Relaxed point defects in Y2Zr2O7 (Fd-3m)

Each is one defect in a periodic cell, named by the atoms that it adds and removes. Nearby atoms may have rearranged, and its site needn't be the most stable one. Unless it was free, the lattice is the bulk crystal's, which may come from another functional.

N in place of one O atom (NO55Y16Zr16, charge +2, atomic moments summing to 0.7 μB), loosely relaxed in r2SCAN:
88
Lattice="0 10.4929 0 -10.4929 0 0 0 0 10.4929" pbc="T T T"
Y -10.28 10.291 0.041
Zr -2.686 2.755 0.149
Zr -7.744 7.839 0.105
Y -2.372 7.826 0.058
O -1.278 4.013 1.055
O -6.477 9.262 1.075
O -3.812 9.62 1.112
O -9.021 4.242 1.199
O -0.719 6.659 1.236
O -9.151 1.231 1.28
O -1.677 1.355 1.283
O -3.75 6.637 1.3
N -6.078 1.617 1.355
O -9.106 8.736 1.376
O -6.666 2.823 1.483
O -4.049 3.73 1.515
O -6.678 6.408 1.484
O -1.195 9.187 1.767
Y -5.076 8.044 2.496
Zr -2.576 0.035 2.55
Y -0.007 2.568 2.609
Zr -7.936 5.139 2.618
Y -2.634 5.183 2.719
Zr -10.434 7.838 2.729
Y -7.907 10.429 2.749
Zr -5.13 2.771 3.007
O -8.859 6.616 3.575
O -3.869 1.29 3.66
O -6.493 4.281 3.819
O -3.544 9.142 3.767
O -1.253 0.951 3.9
O -1.3 3.83 3.932
O -9.077 3.946 3.855
O -1.314 6.74 3.87
O -6.504 1.504 3.975
O -6.525 9.056 3.967
O -9.445 9.19 3.975
O -9.117 1.309 4.242
O -4.225 6.556 4.197
O -3.957 3.896 4.284
Zr -7.818 2.762 5.108
Zr -2.717 7.809 5.095
Zr -10.454 0.055 5.23
Y -2.509 2.445 5.229
Y -0.055 5.076 5.288
Y -5.273 10.481 5.273
Zr -5.289 5.155 5.362
Y -7.958 8.038 5.4
O -1.187 8.99 5.719
O -9.368 3.344 6.355
O -6.733 4.008 6.427
O -6.302 6.671 6.361
O -3.92 8.795 6.434
O -1.826 6.578 6.516
O -1.059 1.155 6.622
O -7.013 1.396 6.557
O -4.023 1.389 6.626
O -9.278 6.545 6.601
O -9.273 9.549 6.663
O -1.436 3.93 6.854
O -4.225 4.528 6.905
O -6.595 9.249 6.872
Y -0.276 7.918 7.563
Zr -0.095 2.602 7.81
Zr -5.209 7.935 7.767
Zr -7.879 0.044 7.869
Y -5.474 2.666 7.871
Zr -2.617 5.291 7.912
Y -7.834 5.405 7.988
Y -2.754 0.301 8.116
O -9.37 1.227 8.802
O -3.808 6.813 8.841
O -4.611 9.5 8.926
O -9.581 3.96 9.037
O -1.543 1.996 9.118
O -1.172 6.267 9.108
O -1.314 9.278 9.116
O -6.671 1.097 9.201
O -6.455 6.964 9.169
O -6.573 4.047 9.309
O -8.539 9.222 9.336
O -3.436 4.223 9.44
O -4.044 1.506 9.662
O -8.965 6.456 9.792
Y -8.124 2.613 10.236
Y -5.078 5.445 10.377
Zr -5.293 0.08 10.462
Zr -10.465 5.251 10.456

Ca in place of one Y atom (CaO56Y15Zr16, charge +1), loosely relaxed in r2SCAN:
88
Lattice="0 10.4929 0 -10.4929 0 0 0 0 10.4929" pbc="T T T"
Y -5.319 5.307 0.035
Y -2.476 7.92 0.029
Ca -10.256 10.268 0.018
O -6.574 9.324 0.572
O -1.331 4.039 1.069
O -3.821 9.641 1.052
O -6.1 1.316 1.232
O -0.841 6.584 1.244
O -1.742 1.494 1.338
O -9.215 4.336 1.259
O -6.831 6.641 1.337
O -3.858 6.572 1.314
O -9.059 1.341 1.398
O -3.921 3.624 1.38
O -9 8.722 1.376
O -6.586 3.931 1.571
O -1.24 9.22 1.649
Y -7.646 10.432 2.31
Zr -7.873 5.279 2.536
Zr -5.297 2.633 2.58
Y -10.418 2.674 2.609
Y -2.461 5.279 2.583
Zr -10.444 7.909 2.567
Zr -2.698 10.358 2.579
Y -5.176 7.569 2.822
O -4.1 1.128 3.479
O -9.038 6.667 3.58
O -3.404 8.885 3.711
O -6.728 1.692 3.832
O -6.36 5.829 3.807
O -6.551 9.096 3.832
O -1.475 0.893 3.94
O -8.809 4.003 3.875
O -1.221 6.876 3.883
O -1.307 3.902 4.022
O -9.695 9.259 3.984
O -4.371 3.703 4.051
O -3.857 6.383 4.348
O -9.452 1.522 4.508
Y -2.784 2.455 5.06
Y -10.361 5.37 5.057
Y -5.485 0.074 5.221
Zr -7.941 2.658 5.201
Zr -2.552 7.726 5.24
Zr -0.113 0.071 5.282
Zr -5.189 5.107 5.319
Y -8.065 8.098 5.257
O -1.364 9.126 6.215
O -6.589 3.88 6.288
O -7.108 1.241 6.418
O -3.993 8.72 6.357
O -4.096 1.248 6.459
O -9.456 3.685 6.483
O -1.626 6.255 6.463
O -6.165 6.517 6.471
O -9.167 6.642 6.528
O -3.713 4.182 6.59
O -9.253 9.649 6.56
O -1.17 1.465 6.73
O -6.644 9.176 6.841
Zr -5.291 7.866 7.742
Y -2.772 10.328 7.704
Zr -7.875 0.019 7.886
Zr -10.408 2.677 7.91
Y -5.215 2.696 7.907
Y -7.831 5.301 7.878
Y -10.462 7.921 7.922
Zr -2.642 5.317 8.012
O -3.842 6.732 8.731
O -9.326 1.263 8.753
O -1.378 3.786 8.835
O -4.465 9.361 8.885
O -6.557 1.116 9.074
O -6.511 6.864 9.122
O -8.763 9.091 9.09
O -1.374 9.24 9.089
O -9.276 3.911 9.152
O -6.556 3.996 9.177
O -1.278 6.418 9.158
O -3.891 4.14 9.253
O -3.768 1.443 9.378
O -9.164 6.514 9.525
Zr -5.151 0.104 10.328
Zr -0.06 5.137 10.309
Zr -2.695 2.925 10.402
Zr -7.817 7.821 10.424
O -1.176 1.498 10.458
Y -7.848 2.699 10.49

Ca in place of one Y atom (CaO56Y15Zr16, charge +3), loosely relaxed in r2SCAN:
88
Lattice="0 10.4929 0 -10.4929 0 0 0 0 10.4929" pbc="T T T"
Y -2.434 7.891 0.019
Y -7.873 2.652 0.064
Y -5.357 5.241 0.115
O -6.448 9.208 0.784
O -2.035 1.333 1.039
O -3.757 9.696 1.015
O -1.311 3.843 1.105
O -6.218 1.295 1.265
O -3.958 3.634 1.346
O -9.229 4.349 1.332
O -0.868 6.508 1.27
O -6.821 6.578 1.345
O -3.852 6.591 1.269
O -8.987 8.675 1.329
O -9.16 1.323 1.422
O -1.22 9.204 1.624
O -6.6 3.916 1.673
Y -7.759 10.385 2.436
Zr -5.3 2.565 2.59
Zr -7.867 5.287 2.588
Y -2.444 5.311 2.559
Zr -10.422 7.908 2.569
Zr -2.647 10.332 2.619
Y -10.362 2.7 2.747
Y -5.202 7.655 2.727
O -4.031 1.15 3.468
O -9.084 6.654 3.607
O -3.441 8.907 3.701
O -1.366 0.996 3.786
O -6.53 9.112 3.845
O -9.647 9.355 3.846
O -6.716 1.648 3.88
O -8.768 4.006 3.932
O -6.471 6.088 3.931
O -1.234 6.931 3.878
O -1.318 3.964 4.049
O -4.51 3.702 4.073
O -3.85 6.381 4.279
O -9.405 1.549 4.621
Y -2.785 2.497 5.058
Y -10.363 5.401 5.09
Zr -0.074 0.038 5.229
Y -5.451 0.056 5.236
Zr -2.581 7.726 5.227
Y -7.789 7.835 5.248
Zr -7.871 2.682 5.252
Zr -5.177 5.164 5.312
O -1.384 9.161 6.151
O -6.57 3.949 6.327
O -4.006 8.775 6.328
O -6.986 1.327 6.525
O -4.082 1.299 6.454
O -9.412 3.709 6.524
O -3.648 4.3 6.52
O -1.545 6.349 6.473
O -6.186 6.567 6.495
O -9.27 9.613 6.521
O -9.128 6.617 6.57
O -1.196 1.492 6.667
O -6.638 9.189 6.795
Y -2.79 10.366 7.647
Y -10.468 7.939 7.798
Zr -5.272 7.906 7.765
Zr -7.909 10.486 7.83
Y -5.345 2.625 7.882
Zr -10.428 2.662 7.868
Y -7.836 5.259 7.933
Zr -2.602 5.368 7.98
O -3.69 6.897 8.619
O -9.419 1.189 8.694
O -1.391 3.79 8.825
O -4.548 9.467 8.847
O -6.661 1.053 9.148
O -8.68 9.034 9.068
O -1.362 9.273 9.057
O -9.302 3.829 9.205
O -6.583 3.934 9.241
O -3.917 4.259 9.204
O -1.187 6.425 9.161
O -6.419 6.838 9.152
O -3.882 1.518 9.395
O -9.068 6.407 9.628
O -1.381 1.265 10.334
Zr -2.782 2.999 10.302
Zr -0.039 5.097 10.337
Zr -5.224 0.109 10.369
Zr -7.754 7.795 10.428
Ca -10.19 10.216 10.482

Ca in place of one Y atom (CaO56Y15Zr16, charge +2, atomic moments summing to 0.9 μB), loosely relaxed in r2SCAN:
88
Lattice="0 10.4929 0 -10.4929 0 0 0 0 10.4929" pbc="T T T"
Y -7.542 2.835 0.04
Zr -5.346 0.014 0.059
Zr -10.245 5.103 0.116
Ca -0.377 10.278 0.097
Y -2.786 8.016 0.2
O -6.665 9.035 0.906
O -1.065 6.544 1.026
O -9.199 1.243 1.097
O -1.196 3.9 1.128
O -3.853 3.614 1.178
O -8.803 6.418 1.246
O -9.309 8.979 1.218
O -1.745 1.338 1.329
O -9.107 3.87 1.387
O -6.445 4.316 1.402
O -4.045 6.6 1.387
O -4.04 9.641 1.447
O -6.28 1.378 1.472
O -1.457 9.082 1.881
Zr -10.386 7.668 2.441
Zr -5.215 2.901 2.536
Y -2.529 5.23 2.496
Y -7.905 10.244 2.518
Zr -2.635 0.083 2.698
Y -0.111 2.631 2.7
Zr -7.992 5.041 2.757
Y -5.045 7.936 2.886
O -4.146 1.399 3.588
O -6.555 6.332 3.677
O -9.218 6.484 3.746
O -4.114 4.134 3.784
O -9.533 9.134 3.811
O -6.661 3.565 3.898
O -1.384 3.957 3.882
O -1.351 6.911 3.852
O -8.891 1.265 3.989
O -9.187 3.911 4.011
O -6.516 9.288 3.962
O -1.289 1.038 4.13
O -3.503 9.246 4.071
O -4.054 6.689 4.598
Y -2.817 2.729 5.072
Zr -5.44 5.142 5.085
Y -7.887 7.763 5.141
Y -0.058 5.308 5.226
Zr -10.212 10.49 5.154
Zr -2.522 7.868 5.304
Zr -8.064 2.758 5.384
Y -5.087 10.345 5.423
O -1.191 9.366 6.144
O -6.741 1.294 6.224
O -6.66 3.963 6.396
O -4.012 4.267 6.435
O -8.971 9.34 6.362
O -9.169 6.626 6.494
O -6.228 6.573 6.509
O -3.809 1.281 6.613
O -1.4 3.632 6.619
O -9.25 3.941 6.595
O -1.599 6.535 6.704
O -3.838 8.758 6.703
O -9.46 1.357 6.791
O -6.404 9.267 7.068
Zr -7.829 0.057 7.623
Y -5.301 2.668 7.74
Y -10.394 8.042 7.698
Zr -2.639 5.024 7.753
Y -7.868 5.331 7.84
Zr -0.012 2.911 7.911
Zr -5.223 7.755 7.909
Y -2.804 10.38 8.087
O -3.75 6.487 8.806
O -1.251 1.538 8.905
O -3.718 3.765 9.028
O -8.827 9.298 9.018
O -6.652 1.045 9.109
O -6.434 4.014 9.109
O -1.194 4.362 9.111
O -1.48 8.924 9.15
O -9.17 3.778 9.231
O -9.48 6.579 9.241
O -6.578 6.894 9.331
O -4.446 9.121 9.306
O -3.842 1.195 9.773
O -9.218 1.286 10.216
Zr -2.42 2.724 10.323
Y -5.029 5.189 10.328
Zr -8.139 7.894 10.364

One interstitial Na atom (NaO56Y16Zr16, charge +1), relaxed in r2SCAN:
89
Lattice="0 10.4929 0 -10.4929 0 0 0 0 10.4929" pbc="T T T"
Zr -7.791 7.793 0.012
Zr -0.172 5.304 0.091
O -1.799 4.206 0.727
O -6.197 8.865 0.663
O -4.393 3.098 0.802
O -1.863 1.392 1.096
O -3.611 9.569 1.11
O -6.843 6.314 1.242
O -3.962 6.518 1.209
O -6.323 1.02 1.334
O -1.017 6.837 1.312
O -9.232 1.333 1.395
O -6.982 3.672 1.715
O -9.635 4.629 1.698
O -8.677 8.445 1.708
O -0.799 9.556 1.922
Zr -5.437 2.568 2.499
Na -2.605 2.926 2.5
Y -5.338 7.741 2.543
Zr -2.489 0.028 2.556
Zr -7.936 5.264 2.653
Y -2.52 5.67 2.664
Zr -10.354 7.93 2.698
Y -7.926 10.466 2.799
Y -10.168 2.704 2.919
O -3.947 1.345 3.314
O -4.369 4.119 3.401
O -9.192 6.532 3.794
O -3.542 9.262 3.797
O -1.28 1.237 3.859
O -6.53 1.542 3.919
O -1.258 4.1 3.92
O -6.559 6.237 3.88
O -6.496 9.135 3.949
O -1.297 7.072 3.985
O -8.62 3.906 4.095
O -3.951 6.699 4.107
O -9.455 9.159 4.156
O -9.088 1.296 4.326
Y -5.055 0.111 4.944
Zr -5.135 5.185 5.042
Zr -0.038 0.057 5.244
Zr -2.746 7.982 5.228
Zr -7.713 2.541 5.347
Y -0.103 5.565 5.299
Y -7.749 7.696 5.253
Y -2.301 2.755 5.465
O -6.045 3.581 5.924
O -1.68 9.583 5.908
O -3.426 4.737 6.031
O -3.82 1.387 6.416
O -0.64 1.64 6.395
O -4.201 8.828 6.43
O -6.06 6.394 6.46
O -6.882 1.045 6.56
O -1.614 6.88 6.616
O -9.155 6.571 6.686
O -8.746 3.444 6.87
O -9.567 9.743 6.865
O -1.043 4.156 7.026
O -6.996 8.783 7.23
Y -5.344 2.385 7.842
Zr -2.571 5.371 7.78
Zr -5.361 7.753 7.825
Y -2.779 10.383 7.81
Zr -10.334 2.689 7.943
Zr -7.962 10.405 7.95
Y -8.018 5.226 8.127
Y -10.405 7.895 8.097
O -3.612 3.834 8.711
O -3.977 6.488 8.807
O -9.168 1.322 8.964
O -1.324 1.68 9.002
O -4.307 9.109 9.045
O -6.584 3.798 9.139
O -6.548 0.85 9.194
O -1.338 6.305 9.17
O -6.592 6.696 9.153
O -1.367 9.238 9.18
O -3.942 1.192 9.277
O -9.59 3.951 9.429
O -8.884 9.212 9.46
O -9.233 6.557 9.625
Zr -2.736 2.64 10.157
Y -2.758 7.821 10.299
Y -0.16 0.235 10.446
Y -5.27 5.177 10.372
Y -7.766 2.351 10.475
Zr -5.128 10.44 10.49

One interstitial Na atom (NaO56Y16Zr16, charge -1), loosely relaxed in r2SCAN:
89
Lattice="0 10.4929 0 -10.4929 0 0 0 0 10.4929" pbc="T T T"
Y -0.138 0.022 0.004
Y -5.224 5.108 0.002
O -6.562 9.179 0.828
O -1.929 1.158 1.157
O -4.087 3.316 1.157
O -1.396 3.85 1.181
O -6.931 6.604 1.221
O -9.136 8.808 1.221
O -9.26 1.332 1.335
O -6.354 1.269 1.27
O -3.913 6.475 1.334
O -3.978 9.387 1.271
O -9.261 4.371 1.403
O -0.873 6.476 1.405
O -6.654 3.932 1.565
O -1.314 9.085 1.567
Y -5.33 7.845 2.449
Y -7.891 10.405 2.451
Zr -5.425 2.627 2.569
Zr -7.841 5.347 2.576
Zr -10.393 7.899 2.578
Zr -2.619 10.314 2.569
Na -2.603 2.644 2.68
Y -10.215 2.833 2.731
Y -2.413 5.524 2.732
O -4.198 1.049 3.168
O -8.939 6.8 3.606
O -6.248 5.962 3.694
O -9.773 9.49 3.696
O -1.532 1.031 3.936
O -6.671 1.684 3.937
O -4.215 3.716 3.934
O -6.587 9.148 3.878
O -3.562 9.071 3.94
O -1.232 4.014 3.988
O -8.723 4.102 4.01
O -1.145 7.017 4.011
O -9.344 1.575 4.433
O -3.673 6.398 4.431
Y -5.179 0.071 5.019
Zr -0.082 0.131 5.217
Zr -5.115 5.164 5.217
Zr -7.875 2.692 5.346
Zr -2.553 7.865 5.346
Y -10.429 5.311 5.355
Y -7.776 7.968 5.406
Y -2.486 2.759 5.488
O -6.509 3.986 6.233
O -1.261 9.231 6.233
O -6.043 6.665 6.329
O -9.075 9.699 6.33
O -3.939 1.309 6.42
O -6.904 1.346 6.565
O -0.989 1.409 6.595
O -3.836 4.256 6.594
O -9.114 6.625 6.617
O -3.898 8.833 6.569
O -9.155 3.646 6.658
O -1.599 6.584 6.658
O -1.214 4.031 6.819
O -6.596 9.144 7.062
Zr -7.913 0.041 7.836
Y -5.254 2.598 7.828
Zr -5.207 7.826 7.835
Y -2.647 10.487 7.826
Zr -0.083 2.743 8.033
Y -7.915 5.194 7.965
Zr -2.501 5.162 8.033
Y -0.052 7.823 7.964
O -9.196 1.328 8.839
O -3.919 6.542 8.837
O -6.597 6.835 9.054
O -8.906 9.142 9.054
O -6.566 0.904 9.175
O -1.302 1.492 9.156
O -6.559 3.868 9.158
O -3.753 3.941 9.155
O -4.344 9.171 9.177
O -1.38 9.18 9.159
O -9.376 3.916 9.276
O -1.331 6.365 9.278
O -3.934 1.31 9.369
O -9.235 6.504 9.58
Zr -2.55 2.694 10.291
Zr -7.888 7.852 10.333
Y -7.864 2.53 10.416
Y -2.72 7.874 10.419
Zr -5.185 0.061 10.476
Zr -0.154 5.092 10.457

One interstitial Na atom (NaO56Y16Zr16, atomic moments summing to 0.6 μB), relaxed in r2SCAN:
89
Lattice="0 10.4929 0 -10.4929 0 0 0 0 10.4929" pbc="T T T"
Zr -0.231 5.202 0.044
Zr -5.139 10.454 0.012
O -6.22 8.818 0.464
O -4.401 3.147 0.838
O -1.82 4.167 0.903
O -1.882 1.374 1.106
O -3.974 6.504 1.21
O -6.9 6.341 1.263
O -1.047 6.736 1.297
O -3.814 9.485 1.286
O -6.378 0.995 1.351
O -9.295 1.326 1.416
O -8.728 8.547 1.591
O -1.062 9.337 1.583
O -9.672 4.693 1.734
O -7.098 3.613 1.82
Zr -5.469 2.564 2.493
Na -2.652 2.865 2.546
Y -5.388 7.716 2.451
Zr -2.484 10.484 2.533
Zr -10.38 7.913 2.594
Zr -7.958 5.281 2.676
Y -2.517 5.645 2.67
Y -7.999 0.02 2.825
Y -10.205 2.745 2.926
O -4.033 1.251 3.208
O -4.358 4.035 3.511
O -9.12 6.703 3.779
O -9.82 9.417 3.816
O -1.332 1.234 3.874
O -1.281 4.094 3.918
O -6.539 6.185 3.9
O -6.525 9.137 3.937
O -6.552 1.589 3.968
O -1.272 7.056 3.964
O -3.351 9.348 3.974
O -3.945 6.727 4.098
O -8.761 4.023 4.207
O -9.131 1.377 4.391
Y -5.039 0.112 4.941
Zr -5.095 5.194 5.083
Y -0.021 5.549 5.227
Zr -0.088 0.088 5.287
Zr -2.706 7.934 5.291
Zr -7.748 2.601 5.389
Y -7.604 7.668 5.374
Y -2.314 2.797 5.472
O -6.156 3.717 6.046
O -3.439 4.708 6.122
O -1.528 9.427 6.116
O -3.845 1.408 6.397
O -5.918 6.531 6.43
O -0.792 1.561 6.517
O -4.144 8.844 6.473
O -6.876 1.09 6.562
O -1.553 6.777 6.609
O -9.336 9.608 6.604
O -9.073 6.515 6.668
O -0.986 4.141 6.876
O -8.803 3.348 6.954
O -6.883 8.82 7.328
Y -2.723 10.432 7.824
Y -5.361 2.381 7.868
Zr -2.466 5.295 7.864
Zr -5.253 7.791 7.922
Zr -7.964 10.418 7.913
Zr -10.456 2.725 8.04
Y -10.425 7.88 7.998
Y -8.007 5.143 8.155
O -3.718 3.872 8.768
O -3.889 6.506 8.844
O -9.22 1.265 8.935
O -1.363 1.567 9.048
O -6.565 6.625 9.121
O -4.186 9.155 9.099
O -1.337 9.221 9.124
O -6.57 0.845 9.199
O -6.584 3.755 9.196
O -1.299 6.375 9.189
O -3.966 1.233 9.312
O -8.933 9.155 9.339
O -9.471 3.854 9.531
O -9.238 6.476 9.574
Zr -2.699 2.687 10.167
Y -5.182 5.171 10.281
Y -0.162 0.16 10.425
Zr -7.844 7.753 10.426
Y -2.65 7.893 10.405
Y -7.817 2.336 10.469
